Relaxed structures: I4/mmm NbPd3(001) on P-43m Cu3NbSe4(100)

4 cells of NbPd3(001) on 2 of Cu3NbSe4(100), with [010] along [011]; the film is strained by +2.0% and +2.0% in the plane and −2.0% along its normal. The learned potential PET-MAD placed the film on the substrate, for up to three pairs of terminations. DFT then relaxed up to 6 Å on each side of the interface, with the rest of the substrate held and the rest of the film rigid, and the same atoms of each slab alone.

The interface (24 Cu, 20 Nb, 36 Pd and 32 Se atoms), relaxed in r2SCAN+rVV10:
112
Lattice="5.6223 5.6223 0 -5.6223 5.6223 0 0 0 46.08" pbc="T T F"
Cu 2.804 2.813 6.964
Se 1.373 1.376 8.1
Se -1.383 4.239 8.078
Se 1.382 7.003 8.075
Se -1.377 9.865 8.098
Nb 2.81 8.432 9.41
Nb 2.809 2.81 9.549
Cu -0.012 2.856 9.501
Cu -2.77 5.608 9.499
Cu 2.76 5.633 9.5
Cu 0.01 8.381 9.5
Se 1.393 4.223 10.936
Se -1.401 7.014 10.934
Se 4.21 7.029 10.87
Se 1.406 9.831 10.87
Cu -2.811 2.811 12.293
Cu 2.811 2.811 12.293
Se 1.397 1.397 13.689
Se -1.397 4.226 13.689
Se 4.226 4.226 13.689
Se 1.397 7.019 13.689
Nb -2.811 2.811 15.104
Cu 0 2.811 15.104
Nb 2.811 2.811 15.104
Cu -2.811 5.622 15.104
Cu 2.811 5.622 15.104
Cu 0 8.433 15.104
Se -1.397 1.397 16.518
Se -4.226 4.226 16.518
Se 1.397 4.226 16.518
Se -1.397 7.019 16.518
Cu -2.811 2.811 17.915
Cu 2.811 2.811 17.915
Se 1.397 1.397 19.311
Se -1.397 4.226 19.311
Se 4.226 4.226 19.311
Se 1.397 7.019 19.311
Nb -2.811 2.811 20.726
Cu 0 2.811 20.726
Nb 2.811 2.811 20.726
Cu -2.811 5.622 20.726
Cu 2.811 5.622 20.726
Cu 0 8.433 20.726
Se -1.397 1.397 22.14
Se -4.226 4.226 22.14
Se 1.397 4.226 22.14
Se -1.397 7.019 22.14
Cu 2.882 2.882 23.504
Cu 2.8 8.422 23.533
Se 1.426 1.429 24.762
Se -1.373 4.251 24.8
Se 4.267 4.276 24.911
Se 1.374 7.002 24.969
Cu -0.013 2.785 26.017
Cu -2.838 5.614 26.016
Cu 2.887 5.638 26.256
Cu 0.012 8.52 26.25
Nb 2.8 2.806 26.362
Nb -2.771 2.858 26.457
Cu 1.107 6.741 27.643
Se -1.169 1.331 27.682
Se 1.215 4.167 27.719
Se -4.299 4.461 27.682
Se -1.462 6.843 27.72
Nb 2.736 8.367 29.343
Nb 2.711 2.72 29.443
Pd 2.769 5.562 29.366
Pd -0.071 8.405 29.366
Pd -0.066 2.761 29.516
Pd -2.871 5.566 29.516
Nb -0.106 5.525 29.693
Nb 5.561 5.57 29.651
Pd 4.122 4.133 31.411
Pd 1.337 6.97 31.418
Pd 1.338 1.347 31.465
Pd -1.516 4.116 31.483
Pd 1.347 4.155 31.474
Pd -1.476 6.979 31.474
Pd 4.114 6.951 31.46
Pd 1.319 9.747 31.46
Nb -0.082 2.739 33.421
Pd 2.736 2.746 33.421
Pd 5.535 5.546 33.392
Nb -2.893 5.551 33.421
Pd -0.079 5.554 33.395
Nb 2.729 5.559 33.42
Nb -0.074 8.362 33.42
Pd 2.72 8.353 33.422
Pd 1.324 1.334 35.346
Pd -1.487 4.145 35.346
Pd 1.324 4.146 35.346
Pd 4.135 4.145 35.346
Pd -1.487 6.957 35.346
Pd 1.324 6.956 35.346
Pd 4.135 6.957 35.346
Pd 1.324 9.768 35.346
Pd -0.083 2.74 37.319
Nb 2.734 2.745 37.346
Pd -2.894 5.551 37.319
Nb -0.077 5.556 37.346
Pd 2.728 5.551 37.319
Nb 5.545 5.556 37.346
Pd -0.083 8.362 37.319
Nb 2.734 8.367 37.346
Pd 1.327 1.336 39.141
Pd -1.485 4.147 39.141
Pd 1.325 4.146 39.141
Pd 4.138 4.147 39.141
Pd -1.486 6.958 39.141
Pd 1.327 6.958 39.141
Pd 4.136 6.958 39.141
Pd 1.325 9.769 39.141

The strained slab of I4/mmm NbPd3(001) alone (12 Nb and 36 Pd atoms), relaxed in r2SCAN+rVV10:
48
Lattice="5.6223 5.6223 0 -5.6223 5.6223 0 0 0 23.04" pbc="T T F"
Pd -0.078 2.75 6.684
Pd -2.89 5.562 6.684
Pd 2.732 5.562 6.684
Pd -0.078 8.372 6.684
Nb 2.732 2.749 6.772
Nb -0.076 5.563 6.773
Nb 5.546 5.563 6.773
Nb 2.733 8.371 6.772
Pd 1.329 1.345 8.632
Pd -1.482 4.156 8.629
Pd 1.329 4.157 8.631
Pd 4.14 4.157 8.629
Pd -1.483 6.967 8.631
Pd 1.329 6.967 8.632
Pd 4.14 6.968 8.631
Pd 1.328 9.778 8.63
Nb -0.076 2.751 10.642
Pd 2.734 2.751 10.611
Nb -2.888 5.561 10.642
Pd -0.078 5.561 10.611
Nb 2.735 5.56 10.642
Pd 5.544 5.561 10.611
Nb -0.076 8.373 10.642
Pd 2.734 8.373 10.611
Pd 1.328 1.344 12.544
Pd -1.483 4.155 12.544
Pd 1.328 4.156 12.545
Pd 4.139 4.155 12.544
Pd -1.483 6.967 12.545
Pd 1.328 6.966 12.544
Pd 4.139 6.967 12.545
Pd 1.328 9.778 12.545
Pd -0.079 2.75 14.518
Nb 2.738 2.755 14.544
Pd -2.89 5.561 14.518
Nb -0.073 5.567 14.544
Pd 2.732 5.561 14.518
Nb 5.549 5.567 14.544
Pd -0.079 8.373 14.518
Nb 2.738 8.378 14.544
Pd 1.33 1.346 16.34
Pd -1.481 4.157 16.34
Pd 1.329 4.157 16.34
Pd 4.142 4.157 16.34
Pd -1.482 6.968 16.34
Pd 1.331 6.969 16.34
Pd 4.141 6.968 16.34
Pd 1.329 9.779 16.34

The interface (24 Cu, 20 Nb, 36 Pd and 32 Se atoms), relaxed in r2SCAN+rVV10:
112
Lattice="5.6223 5.6223 0 -5.6223 5.6223 0 0 0 46.08" pbc="T T F"
Cu 2.804 2.813 6.531
Se -1.383 4.239 7.646
Se 1.382 7.003 7.643
Se 1.373 1.376 7.667
Se -1.377 9.865 7.665
Nb 2.81 8.432 8.977
Nb 2.809 2.81 9.116
Cu -0.012 2.856 9.068
Cu -2.77 5.608 9.066
Cu 2.76 5.633 9.068
Cu 0.01 8.381 9.067
Se 4.21 7.029 10.437
Se 1.406 9.831 10.438
Se 1.393 4.223 10.503
Se -1.401 7.014 10.501
Cu -2.811 2.811 11.86
Cu 2.811 2.811 11.86
Se 1.397 1.397 13.257
Se -1.397 4.226 13.257
Se 4.226 4.226 13.257
Se 1.397 7.019 13.257
Nb -2.811 2.811 14.671
Cu 0 2.811 14.671
Nb 2.811 2.811 14.671
Cu -2.811 5.622 14.671
Cu 2.811 5.622 14.671
Cu 0 8.433 14.671
Se -1.397 1.397 16.085
Se -4.226 4.226 16.085
Se 1.397 4.226 16.085
Se -1.397 7.019 16.085
Cu -2.811 2.811 17.482
Cu 2.811 2.811 17.482
Se 1.397 1.397 18.879
Se -1.397 4.226 18.879
Se 4.226 4.226 18.879
Se 1.397 7.019 18.879
Nb -2.811 2.811 20.293
Cu 0 2.811 20.293
Nb 2.811 2.811 20.293
Cu -2.811 5.622 20.293
Cu 2.811 5.622 20.293
Cu 0 8.433 20.293
Se -1.397 1.397 21.708
Se -4.226 4.226 21.708
Se 1.397 4.226 21.708
Se -1.397 7.019 21.708
Cu -2.798 2.824 23.054
Cu 2.811 2.813 23.129
Se -1.369 4.258 24.417
Se 1.387 7.016 24.409
Se 1.417 1.424 24.533
Se 4.204 4.213 24.52
Nb -2.805 2.828 25.795
Cu 2.752 5.627 25.846
Cu -0.004 8.381 25.844
Cu 0.011 2.884 25.859
Cu -2.744 5.642 25.855
Nb 2.814 2.823 26.012
Se 4.244 6.997 27.21
Se 1.359 9.883 27.203
Se 1.346 4.29 27.32
Se -1.341 6.977 27.32
Cu 2.674 8.321 28.435
Pd 1.271 1.3 29.921
Pd -1.508 4.143 29.939
Pd 1.272 4.099 29.879
Pd 4.062 4.091 29.918
Pd -1.553 6.924 29.878
Pd 1.223 6.874 29.928
Pd 4.119 6.871 29.886
Pd 1.219 9.77 29.884
Nb -0.129 2.695 31.741
Pd 2.666 2.696 31.742
Nb -2.957 5.522 31.74
Nb 2.669 5.494 31.739
Nb -0.156 8.321 31.739
Pd 2.663 8.317 31.69
Pd -0.143 5.51 31.771
Pd 5.477 5.506 31.755
Pd 1.26 1.289 33.738
Pd -1.558 4.093 33.728
Pd 1.26 4.101 33.74
Pd 4.072 4.102 33.737
Pd -1.552 6.913 33.741
Pd 1.268 6.92 33.729
Pd 4.067 6.916 33.727
Pd 1.264 9.719 33.728
Nb 2.664 2.696 35.636
Nb -0.147 5.508 35.636
Nb 5.475 5.508 35.636
Nb 2.664 8.319 35.636
Pd -0.142 2.695 35.674
Pd -2.953 5.506 35.674
Pd 2.669 5.506 35.674
Pd -0.142 8.317 35.674
Pd 1.265 1.29 37.639
Pd -1.546 4.101 37.639
Pd 1.262 4.099 37.638
Pd 4.076 4.101 37.639
Pd -1.549 6.911 37.638
Pd 1.265 6.912 37.639
Pd 4.073 6.911 37.638
Pd 1.262 9.722 37.638
Nb -0.139 2.697 39.492
Nb -2.95 5.508 39.492
Nb 2.672 5.508 39.492
Nb -0.139 8.319 39.492
Pd 2.665 2.697 39.561
Pd -0.146 5.508 39.561
Pd 5.476 5.508 39.561
Pd 2.665 8.319 39.561

The strained slab of I4/mmm NbPd3(001) alone (12 Nb and 36 Pd atoms), relaxed in r2SCAN+rVV10:
48
Lattice="5.6223 5.6223 0 -5.6223 5.6223 0 0 0 23.04" pbc="T T F"
Pd 1.258 1.291 6.707
Pd -1.553 4.102 6.708
Pd 1.259 4.102 6.707
Pd 4.069 4.102 6.708
Pd -1.552 6.914 6.708
Pd 1.259 6.913 6.707
Pd 4.07 6.914 6.708
Pd 1.259 9.724 6.707
Nb -0.146 2.697 8.521
Pd 2.663 2.696 8.509
Nb -2.958 5.509 8.521
Pd -0.147 5.508 8.509
Nb 2.664 5.508 8.521
Pd 5.475 5.508 8.509
Nb -0.146 8.319 8.521
Pd 2.663 8.319 8.509
Pd 1.259 1.291 10.513
Pd -1.552 4.102 10.513
Pd 1.258 4.102 10.513
Pd 4.07 4.102 10.513
Pd -1.553 6.913 10.513
Pd 1.259 6.913 10.513
Pd 4.069 6.913 10.513
Pd 1.258 9.725 10.513
Nb 2.662 2.697 12.412
Nb -0.15 5.508 12.412
Nb 5.473 5.508 12.412
Nb 2.662 8.319 12.412
Pd -0.145 2.695 12.45
Pd -2.956 5.506 12.45
Pd 2.666 5.506 12.45
Pd -0.145 8.317 12.45
Pd 1.262 1.29 14.415
Pd -1.549 4.101 14.415
Pd 1.26 4.1 14.414
Pd 4.073 4.101 14.415
Pd -1.552 6.911 14.414
Pd 1.262 6.912 14.415
Pd 4.071 6.911 14.414
Pd 1.26 9.722 14.414
Nb -0.141 2.697 16.269
Pd 2.663 2.697 16.338
Nb -2.952 5.508 16.269
Pd -0.148 5.508 16.338
Nb 2.67 5.508 16.269
Pd 5.474 5.508 16.338
Nb -0.141 8.319 16.269
Pd 2.663 8.32 16.338
